Relaxed structures: P63mc GaN(0001)A on P-3m1 SnS2(0001)

4 cells of GaN(0001)A on 3 of SnS2(0001), with [2-1-10] along [1-100]; the film is strained by −0.3% and −0.3% in the plane and +0.2% along its normal. The learned potential PET-MAD placed the film on the substrate, for up to three pairs of terminations. DFT then relaxed up to 6 Å on each side of the interface, with the rest of the substrate held and the rest of the film rigid, and the same atoms of each slab alone.

The interface (36 Ga, 36 N, 24 S and 12 Sn atoms), relaxed in r2SCAN+rVV10:
108
Lattice="0 6.3461 0 -5.4959 -3.1731 0 0 0 57.6" pbc="T T F"
S -3.662 -2.113 6.667
S -5.494 1.06 6.667
S -1.83 1.06 6.667
Sn -5.494 -3.17 8.132
Sn -3.662 0.003 8.132
Sn -1.83 3.176 8.132
S -1.832 -1.055 9.595
S -3.664 2.118 9.595
S 0 2.118 9.595
S -3.664 -2.115 12.592
S -1.832 1.058 12.592
S 0 4.231 12.592
Sn -3.664 0 14.056
Sn 0 0 14.056
Sn -1.832 3.173 14.056
S -1.832 -1.058 15.52
S -3.664 2.115 15.52
S 0 2.115 15.52
S -3.664 -2.115 18.52
S -1.832 1.058 18.52
S 0 4.231 18.52
Sn -3.664 0 19.984
Sn 0 0 19.984
Sn -1.832 3.173 19.984
S -1.832 -1.058 21.448
S -3.664 2.115 21.448
S 0 2.115 21.448
S -1.472 1.19 24.543
S -0.261 4.444 24.503
S -3.689 3.771 24.551
Sn -3.676 -0.072 25.496
Sn -1.763 3.196 25.996
Sn -0.025 6.33 26.123
S -2.105 -1.171 27.5
S -5.424 -0.849 27.545
S -3.152 1.773 27.614
N -4.604 2.542 27.876
Ga -4.996 3.013 29.694
Ga -2.25 4.674 29.743
Ga -5.05 -0.179 29.752
Ga -2.314 1.493 29.8
N -4.083 -1.741 30.366
N -1.332 -0.072 30.355
N -4.146 1.404 30.425
N -1.379 3.074 30.393
Ga -4.099 -1.723 32.329
Ga -1.346 -0.106 32.331
Ga -4.123 1.441 32.359
Ga -1.367 3.059 32.354
N -5.031 -0.147 32.976
N -2.281 1.465 32.968
N -5.019 3.045 32.971
N -2.27 4.653 32.965
Ga -5.024 -0.126 34.926
Ga -2.276 1.461 34.926
Ga -5.024 3.047 34.926
Ga -2.276 4.634 34.926
N -4.108 -1.712 35.571
N -1.361 -0.126 35.571
N -4.108 1.461 35.571
N -1.361 3.047 35.571
Ga -4.109 -1.713 37.523
Ga -1.361 -0.126 37.523
Ga -4.109 1.46 37.523
Ga -1.361 3.047 37.523
N -5.024 -0.126 38.168
N -2.276 1.461 38.168
N -5.024 3.047 38.168
N -2.276 4.634 38.168
Ga -5.024 -0.126 40.12
Ga -2.276 1.461 40.12
Ga -5.024 3.047 40.12
Ga -2.276 4.634 40.12
N -4.108 -1.712 40.764
N -1.361 -0.126 40.764
N -4.108 1.461 40.764
N -1.361 3.047 40.764
Ga -4.109 -1.713 42.716
Ga -1.361 -0.126 42.716
Ga -4.109 1.46 42.716
Ga -1.361 3.047 42.716
N -5.024 -0.126 43.361
N -2.276 1.461 43.361
N -5.024 3.047 43.361
N -2.276 4.634 43.361
Ga -5.024 -0.126 45.313
Ga -2.276 1.461 45.313
Ga -5.024 3.047 45.313
Ga -2.276 4.634 45.313
N -4.108 -1.712 45.958
N -1.361 -0.126 45.958
N -4.108 1.461 45.958
N -1.361 3.047 45.958
Ga -4.12 -1.69 47.906
Ga -1.36 -0.126 47.908
Ga -4.12 1.439 47.905
Ga -1.333 3.047 47.906
N -5.023 -0.125 48.521
N -2.269 1.45 48.544
N -5.037 3.048 48.544
N -2.269 4.644 48.545
Ga -5.021 -0.127 50.539
Ga -2.395 1.668 50.48
Ga -4.776 3.046 50.478
Ga -2.398 4.417 50.477
N -4.122 -1.687 51.091
N -4.122 1.431 51.089
N -1.327 3.045 51.089

The strained slab of P63mc GaN(0001)A alone (36 Ga and 36 N atoms), relaxed in r2SCAN+rVV10:
72
Lattice="0 6.3461 0 -5.4959 -3.1731 0 0 0 35.84" pbc="T T F"
N -0.465 1.432 6.595
Ga -5.143 -0.324 7.708
Ga -2.101 1.432 7.708
Ga -5.143 3.188 7.708
N -4.129 1.432 8.137
Ga -2.297 4.605 8.323
N -4.108 -1.741 8.607
N -1.391 -0.172 8.607
N -1.391 3.037 8.607
Ga -4.129 1.434 10.281
Ga -4.146 -1.739 10.53
Ga -1.372 -0.138 10.529
Ga -1.372 3.005 10.53
N -5.027 -0.122 11.097
N -2.332 1.434 11.097
N -5.027 2.99 11.097
N -2.297 4.607 11.141
Ga -5.045 -0.151 13.06
Ga -2.297 1.435 13.06
Ga -5.045 3.022 13.06
Ga -2.297 4.608 13.06
N -4.129 -1.738 13.705
N -1.381 -0.151 13.705
N -4.129 1.435 13.705
N -1.381 3.022 13.705
Ga -4.129 -1.738 15.657
Ga -1.381 -0.152 15.657
Ga -4.129 1.435 15.657
Ga -1.381 3.021 15.657
N -5.045 -0.151 16.301
N -2.297 1.435 16.301
N -5.045 3.022 16.301
N -2.297 4.608 16.301
Ga -5.045 -0.151 18.253
Ga -2.297 1.435 18.253
Ga -5.045 3.022 18.253
Ga -2.297 4.608 18.253
N -4.129 -1.738 18.898
N -1.381 -0.151 18.898
N -4.129 1.435 18.898
N -1.381 3.022 18.898
Ga -4.129 -1.738 20.85
Ga -1.381 -0.152 20.85
Ga -4.129 1.435 20.85
Ga -1.381 3.021 20.85
N -5.045 -0.151 21.495
N -2.297 1.435 21.495
N -5.045 3.022 21.495
N -2.297 4.608 21.495
Ga -5.045 -0.151 23.447
Ga -2.297 1.435 23.447
Ga -5.045 3.022 23.447
Ga -2.297 4.608 23.447
N -4.129 -1.738 24.091
N -1.381 -0.151 24.091
N -4.129 1.435 24.091
N -1.381 3.022 24.091
Ga -4.141 -1.715 26.04
Ga -1.381 -0.151 26.041
Ga -4.141 1.413 26.039
Ga -1.354 3.021 26.039
N -5.043 -0.151 26.655
N -2.29 1.424 26.678
N -5.057 3.022 26.678
N -2.29 4.619 26.679
Ga -2.416 1.642 28.613
Ga -4.797 3.02 28.611
Ga -2.419 4.392 28.61
Ga -5.042 -0.153 28.673
N -4.143 -1.713 29.224
N -4.143 1.406 29.223
N -1.348 3.02 29.223

The interface (36 Ga, 36 N, 24 S and 12 Sn atoms), relaxed in r2SCAN+rVV10:
108
Lattice="0 6.3461 0 -5.4959 -3.1731 0 0 0 60.48" pbc="T T F"
S -3.662 -2.113 7.084
S -5.494 1.06 7.084
S -1.83 1.06 7.084
Sn -5.494 -3.17 8.549
Sn -3.662 0.003 8.549
Sn -1.83 3.176 8.549
S -1.832 -1.055 10.012
S -3.664 2.118 10.012
S 0 2.118 10.012
S -3.664 -2.115 13.009
S -1.832 1.058 13.009
S 0 4.231 13.009
Sn -3.664 0 14.473
Sn 0 0 14.473
Sn -1.832 3.173 14.473
S -1.832 -1.058 15.937
S -3.664 2.115 15.937
S 0 2.115 15.937
S -3.664 -2.115 18.937
S -1.832 1.058 18.937
S 0 4.231 18.937
Sn -3.664 0 20.401
Sn 0 0 20.401
Sn -1.832 3.173 20.401
S -1.832 -1.058 21.865
S -3.664 2.115 21.865
S 0 2.115 21.865
S -3.671 -2.095 24.835
S -1.833 1.097 24.835
S -0.02 4.267 24.835
Sn -3.673 0.033 26.237
Sn -0.01 0.032 26.265
Sn -1.842 3.207 26.35
S -5.382 -1.067 27.806
S -1.865 -0.892 27.805
S -3.776 2.064 27.805
Ga -4.688 -1.504 30.267
Ga -1.829 -0.041 30.271
Ga -4.524 1.703 30.268
N -3.681 0.052 30.709
N -0.985 1.557 30.746
N -3.728 3.312 30.746
N -0.834 4.812 30.747
Ga -3.681 0.054 32.74
Ga -0.97 1.643 32.667
Ga -3.661 3.258 32.667
Ga -0.916 4.782 32.668
N -4.618 -1.521 33.329
N -1.849 0.031 33.33
N -4.576 1.653 33.33
N -1.849 3.228 33.341
Ga -4.597 -1.531 35.281
Ga -1.849 0.055 35.281
Ga -4.597 1.642 35.281
Ga -1.849 3.229 35.281
N -3.682 0.056 35.925
N -0.934 1.642 35.925
N -3.682 3.229 35.925
N -0.934 4.815 35.925
Ga -3.682 0.055 37.877
Ga -0.934 1.642 37.877
Ga -3.682 3.228 37.877
Ga -0.934 4.815 37.877
N -4.597 -1.531 38.522
N -1.849 0.055 38.522
N -4.597 1.642 38.522
N -1.849 3.228 38.522
Ga -4.597 -1.531 40.474
Ga -1.849 0.055 40.474
Ga -4.597 1.642 40.474
Ga -1.849 3.229 40.474
N -3.682 0.056 41.119
N -0.934 1.642 41.119
N -3.682 3.229 41.119
N -0.934 4.815 41.119
Ga -3.682 0.055 43.071
Ga -0.934 1.642 43.071
Ga -3.682 3.228 43.071
Ga -0.934 4.815 43.071
N -4.597 -1.531 43.715
N -1.849 0.055 43.715
N -4.597 1.642 43.715
N -1.849 3.228 43.715
Ga -4.597 -1.531 45.667
Ga -1.849 0.055 45.667
Ga -4.597 1.642 45.667
Ga -1.849 3.229 45.667
N -3.682 0.056 46.312
N -0.934 1.642 46.312
N -3.682 3.229 46.312
N -0.934 4.815 46.312
Ga -3.683 0.059 48.295
Ga -0.933 1.642 48.271
Ga -3.683 3.225 48.295
Ga -0.929 4.815 48.295
N -4.607 -1.532 48.872
N -1.844 0.064 48.873
N -4.597 1.642 48.869
N -1.844 3.22 48.873
Ga -4.568 -1.534 50.878
Ga -1.865 0.027 50.882
Ga -4.6 1.639 50.932
Ga -1.865 3.251 50.882
N -3.685 0.053 51.332
N -3.685 3.223 51.333
N -0.934 4.811 51.334
N -0.934 1.638 51.476
Ga -0.907 1.644 53.409

The strained slab of P63mc GaN(0001)A alone (36 Ga and 36 N atoms), relaxed in r2SCAN+rVV10:
72
Lattice="0 6.3461 0 -5.4959 -3.1731 0 0 0 36" pbc="T T F"
Ga -4.628 -1.566 6.52
Ga -1.798 0.065 6.521
Ga -4.631 1.7 6.52
N -3.685 0.067 6.787
N -0.948 1.672 6.793
N -3.664 3.239 6.793
N -0.95 4.804 6.793
Ga -0.957 1.687 8.736
Ga -3.647 3.24 8.736
Ga -0.957 4.793 8.734
Ga -3.685 0.067 8.856
N -4.604 -1.524 9.403
N -1.848 0.067 9.403
N -4.604 1.658 9.403
N -1.853 3.24 9.434
Ga -4.601 -1.518 11.365
Ga -1.853 0.068 11.365
Ga -4.601 1.655 11.365
Ga -1.853 3.241 11.365
N -3.685 0.068 12.009
N -0.938 1.655 12.009
N -3.685 3.241 12.009
N -0.938 4.828 12.009
Ga -3.686 0.068 13.961
Ga -0.938 1.654 13.961
Ga -3.686 3.241 13.961
Ga -0.938 4.827 13.961
N -4.601 -1.518 14.606
N -1.853 0.068 14.606
N -4.601 1.655 14.606
N -1.853 3.241 14.606
Ga -4.601 -1.518 16.558
Ga -1.853 0.068 16.558
Ga -4.601 1.655 16.558
Ga -1.853 3.241 16.558
N -3.685 0.068 17.203
N -0.938 1.655 17.203
N -3.685 3.241 17.203
N -0.938 4.828 17.203
Ga -3.686 0.068 19.155
Ga -0.938 1.654 19.155
Ga -3.686 3.241 19.155
Ga -0.938 4.827 19.155
N -4.601 -1.518 19.799
N -1.853 0.068 19.799
N -4.601 1.655 19.799
N -1.853 3.241 19.799
Ga -4.601 -1.518 21.751
Ga -1.853 0.068 21.751
Ga -4.601 1.655 21.751
Ga -1.853 3.241 21.751
N -3.685 0.068 22.396
N -0.938 1.655 22.396
N -3.685 3.241 22.396
N -0.938 4.828 22.396
Ga -3.687 0.071 24.379
Ga -0.937 1.655 24.355
Ga -3.687 3.237 24.378
Ga -0.933 4.828 24.379
N -4.611 -1.519 24.956
N -1.848 0.077 24.957
N -4.601 1.655 24.953
N -1.848 3.233 24.957
Ga -4.572 -1.521 26.962
Ga -1.869 0.04 26.966
Ga -4.604 1.652 27.016
Ga -1.869 3.264 26.966
N -3.689 0.066 27.416
N -3.689 3.236 27.417
N -0.938 4.824 27.418
N -0.938 1.651 27.56
Ga -0.911 1.657 29.493
